Relaxed crystal structures

Ca4TiO5 (R-3m), relaxed in r2SCAN+U:
{"group": "R-3m", "cell": {"a": 3.335, "c": 40.6}, "sites": [["Ti", "3a", 0, 0, 0], ["Ca", "6c", 0, 0, 0.2011], ["Ca", "6c", 0, 0, 0.3968], ["O", "6c", 0, 0, 0.0979], ["O", "6c", 0, 0, 0.3043], ["O", "3b", 0, 0, 0.5]]}

Ca4TiO5 (R-3), relaxed in r2SCAN+U:
{"group": "R-3", "cell": {"a": 18.382, "c": 8.17}, "sites": [["Ti", "18f", 0.0657, 0.1035, 0.1558], ["Ca", "18f", 0.153, 0.97, 0.4999], ["Ca", "18f", 0.357, 0.1304, 0.502], ["Ca", "18f", 0.3215, 0.9323, 0.4973], ["Ca", "18f", 0.5169, 0.0978, 0.4968], ["O", "18f", 0.1515, 0.9697, 0.0004], ["O", "18f", 0.1135, 0.0415, 0.3019], ["O", "18f", 0.1464, 0.231, 0.3312], ["O", "18f", 0.3564, 0.1303, -0.003], ["O", "18f", 0.3217, 0.9349, 0.001]]}

Ca4TiO5 (I-4), relaxed in r2SCAN+U:
{"group": "I-4", "cell": {"a": 10.554, "c": 9.386}, "sites": [["Ti", "8g", 0.1456, 0.0482, 0.1206], ["Ca", "8g", 0.2512, 0.7526, 0.1252], ["Ca", "8g", 0.4484, 0.1498, 0.1271], ["Ca", "8g", 0.3508, 0.4508, 0.1295], ["Ca", "8g", 0.0476, 0.3455, 0.1224], ["O", "8g", 0.054, 0.86, 0.1157], ["O", "8g", 0.3482, 0.9511, 0.1246], ["O", "8g", 0.2451, 0.2424, 0.1246], ["O", "8g", 0.1523, 0.5483, 0.1255], ["O", "8g", 0.4507, 0.6482, 0.1349]]}

Ca4TiO5 (P1), relaxed in r2SCAN+U:
{"group": "P1", "cell": {"a": 8.171, "b": 11.916, "c": 11.95, "alpha": 69.69, "beta": 89.77, "gamma": 76.83}, "sites": [["Ca", "1a", 0, 0, 0], ["Ca", "1a", 0.0205, 0.9257, 0.7578], ["Ca", "1a", 0.0433, 0.8543, 0.5171], ["Ca", "1a", 0.0704, 0.7749, 0.2746], ["Ca", "1a", 0.096, 0.7018, 0.0297], ["Ca", "1a", 0.1186, 0.6276, 0.7816], ["Ca", "1a", 0.1473, 0.5404, 0.5422], ["Ca", "1a", 0.1697, 0.4702, 0.3119], ["Ca", "1a", 0.1936, 0.4089, 0.0532], ["Ca", "1a", 0.2185, 0.3355, 0.7959], ["Ca", "1a", 0.2682, 0.1929, 0.3355], ["Ca", "1a", 0.2906, 0.1198, 0.077], ["Ca", "1a", 0.3146, 0.0588, 0.8165], ["Ca", "1a", 0.3365, 0.9869, 0.5873], ["Ca", "1a", 0.3649, 0.9012, 0.3478], ["Ca", "1a", 0.3884, 0.827, 0.0996], ["Ca", "1a", 0.4133, 0.7537, 0.8549], ["Ca", "1a", 0.4398, 0.6743, 0.6119], ["Ca", "1a", 0.4638, 0.6031, 0.3713], ["Ca", "1a", 0.4853, 0.5283, 0.131], ["Ca", "1a", 0.5097, 0.4574, 0.8777], ["Ca", "1a", 0.5828, 0.2373, 0.1585], ["Ca", "1a", 0.6115, 0.1697, 0.9035], ["Ca", "1a", 0.6804, 0.9485, 0.1781], ["Ca", "1a", 0.7024, 0.8794, 0.926], ["Ca", "1a", 0.7264, 0.8101, 0.6811], ["Ca", "1a", 0.7571, 0.7183, 0.4482], ["Ca", "1a", 0.7815, 0.6493, 0.2034], ["Ca", "1a", 0.8035, 0.5804, 0.9514], ["Ca", "1a", 0.8729, 0.3594, 0.2256], ["Ca", "1a", 0.9001, 0.2919, 0.9706], ["Ca", "1a", 0.9734, 0.0721, 0.2522], ["Ti", "1a", 0.55, 0.373, 0.6288], ["Ti", "1a", 0.5679, 0.3065, 0.4126], ["Ti", "1a", 0.6393, 0.1153, 0.6464], ["Ti", "1a", 0.6608, 0.021, 0.4215], ["Ti", "1a", 0.8213, 0.5074, 0.7085], ["Ti", "1a", 0.8422, 0.4137, 0.4796], ["Ti", "1a", 0.9173, 0.2221, 0.7174], ["Ti", "1a", 0.9337, 0.1554, 0.5002], ["O", "1a", 0.0126, 0.4583, 0.8776], ["O", "1a", 0.0278, 0.3101, 0.4004], ["O", "1a", 0.0825, 0.2403, 0.1508], ["O", "1a", 0.0974, 0.1036, 0.657], ["O", "1a", 0.0992, 0.1719, 0.8909], ["O", "1a", 0.1489, 0.0267, 0.4241], ["O", "1a", 0.1783, 0.9487, 0.1751], ["O", "1a", 0.2064, 0.8774, 0.927], ["O", "1a", 0.232, 0.803, 0.6846], ["O", "1a", 0.2509, 0.725, 0.4449], ["O", "1a", 0.2775, 0.6518, 0.2022], ["O", "1a", 0.3055, 0.5804, 0.9541], ["O", "1a", 0.3336, 0.5018, 0.7049], ["O", "1a", 0.3808, 0.3582, 0.2344], ["O", "1a", 0.3856, 0.4248, 0.4717], ["O", "1a", 0.4002, 0.2885, 0.9772], ["O", "1a", 0.4561, 0.2186, 0.7294], ["O", "1a", 0.4707, 0.0705, 0.2511], ["O", "1a", 0.4857, 0.1387, 0.4901], ["O", "1a", 0.4966, 0.0003, 0.9994], ["O", "1a", 0.5225, 0.9303, 0.7549], ["O", "1a", 0.55, 0.859, 0.5119], ["O", "1a", 0.5722, 0.7749, 0.274], ["O", "1a", 0.5972, 0.7031, 0.0281], ["O", "1a", 0.6276, 0.6258, 0.7782], ["O", "1a", 0.6489, 0.5399, 0.5433], ["O", "1a", 0.6718, 0.4699, 0.3118], ["O", "1a", 0.6913, 0.4091, 0.0518], ["O", "1a", 0.7185, 0.3418, 0.7889], ["O", "1a", 0.7612, 0.1886, 0.3392], ["O", "1a", 0.7922, 0.12, 0.0772], ["O", "1a", 0.8204, 0.0671, 0.8145], ["O", "1a", 0.8352, 0.9882, 0.5866], ["O", "1a", 0.8559, 0.9027, 0.3509], ["O", "1a", 0.887, 0.8271, 0.1001], ["O", "1a", 0.9112, 0.7547, 0.8551], ["O", "1a", 0.9342, 0.6675, 0.6179], ["O", "1a", 0.9619, 0.5976, 0.3752], ["O", "1a", 0.9873, 0.5291, 0.129], ["O", "1a", 0.9946, 0.3814, 0.6439]]}

Ca4TiO5 (C2/m), relaxed in r2SCAN+U:
{"group": "C2/m", "cell": {"a": 11.021, "b": 3.339, "c": 8.148, "beta": 119.4}, "sites": [["Ti", "2a", 0, 0, 0], ["Ca", "4i", 0.4007, 0, 0.6047], ["Ca", "4i", 0.8, 0, 0.1952], ["O", "4i", 0.1954, 0, 0.2897], ["O", "4i", 0.5938, 0, 0.9064], ["O", "2c", 0, 0, 0.5]]}

Ca4MgO5 (R-3m), relaxed in r2SCAN+U:
{"group": "R-3m", "cell": {"a": 3.312, "c": 40.621}, "sites": [["Mg", "3a", 0, 0, 0], ["Ca", "6c", 0, 0, 0.2012], ["Ca", "6c", 0, 0, 0.3964], ["O", "6c", 0, 0, 0.0976], ["O", "6c", 0, 0, 0.3046], ["O", "3b", 0, 0, 0.5]]}

Ca4MgO5 (C2/m), relaxed in r2SCAN+U:
{"group": "C2/m", "cell": {"a": 11.004, "b": 3.313, "c": 8.138, "beta": 119.45}, "sites": [["Mg", "2a", 0, 0, 0], ["Ca", "4i", 0.4012, 0, 0.6066], ["Ca", "4i", 0.7983, 0, 0.1955], ["O", "4i", 0.1938, 0, 0.2873], ["O", "4i", 0.5925, 0, 0.9084], ["O", "2c", 0, 0, 0.5]]}

Ca4TiO5 (R-3m), relaxed in r2SCAN:
{"group": "R-3m", "cell": {"a": 3.318, "c": 40.566}, "sites": [["Ti", "3a", 0, 0, 0], ["Ca", "6c", 0, 0, 0.2012], ["Ca", "6c", 0, 0, 0.3965], ["O", "6c", 0, 0, 0.0976], ["O", "6c", 0, 0, 0.3051], ["O", "3b", 0, 0, 0.5]]}

Ca4TiO5 (C2/m), relaxed in r2SCAN+U:
{"group": "C2/m", "cell": {"a": 55.916, "b": 3.409, "c": 5.881, "beta": 95.86}, "sites": [["Ca", "4i", 0.0758, 0, 0.2475], ["Ca", "4i", 0.1258, 0, 0.9631], ["Ca", "4i", 0.1755, 0, 0.6776], ["Ca", "4i", 0.2252, 0, 0.3926], ["Ca", "4i", 0.2748, 0, 0.1075], ["Ca", "4i", 0.3245, 0, 0.8224], ["Ca", "4i", 0.3742, 0, 0.5378], ["Ca", "4i", 0.4236, 0, 0.2521], ["Ti", "4i", 0.0221, 0, 0.8458], ["Ti", "4i", 0.479, 0, 0.6468], ["O", "4i", 0.0156, 0, 0.1923], ["O", "4i", 0.0546, 0, 0.8873], ["O", "4i", 0.1011, 0, 0.6033], ["O", "4i", 0.1507, 0, 0.3196], ["O", "4i", 0.2003, 0, 0.0349], ["O", "4i", 0.25, 0, 0.7499], ["O", "4i", 0.2997, 0, 0.4648], ["O", "4i", 0.3494, 0, 0.1794], ["O", "4i", 0.3992, 0, 0.893], ["O", "4i", 0.4467, 0, 0.6013]]}

Ca4TiO5 (C2/m), relaxed in r2SCAN:
{"group": "C2/m", "cell": {"a": 55.679, "b": 3.407, "c": 5.884, "beta": 95.94}, "sites": [["Ca", "4i", 0.075, 0, 0.2466], ["Ca", "4i", 0.1252, 0, 0.9616], ["Ca", "4i", 0.1751, 0, 0.6767], ["Ca", "4i", 0.2251, 0, 0.3922], ["Ca", "4i", 0.2749, 0, 0.1078], ["Ca", "4i", 0.3248, 0, 0.8234], ["Ca", "4i", 0.3747, 0, 0.5396], ["Ca", "4i", 0.4243, 0, 0.2556], ["Ti", "4i", 0.0215, 0, 0.8588], ["Ti", "4i", 0.48, 0, 0.6529], ["O", "4i", 0.0163, 0, 0.1874], ["O", "4i", 0.0538, 0, 0.8836], ["O", "4i", 0.1005, 0, 0.6017], ["O", "4i", 0.1503, 0, 0.3183], ["O", "4i", 0.2001, 0, 0.0343], ["O", "4i", 0.25, 0, 0.7499], ["O", "4i", 0.2999, 0, 0.4654], ["O", "4i", 0.3498, 0, 0.1807], ["O", "4i", 0.3999, 0, 0.8952], ["O", "4i", 0.4473, 0, 0.6029]]}
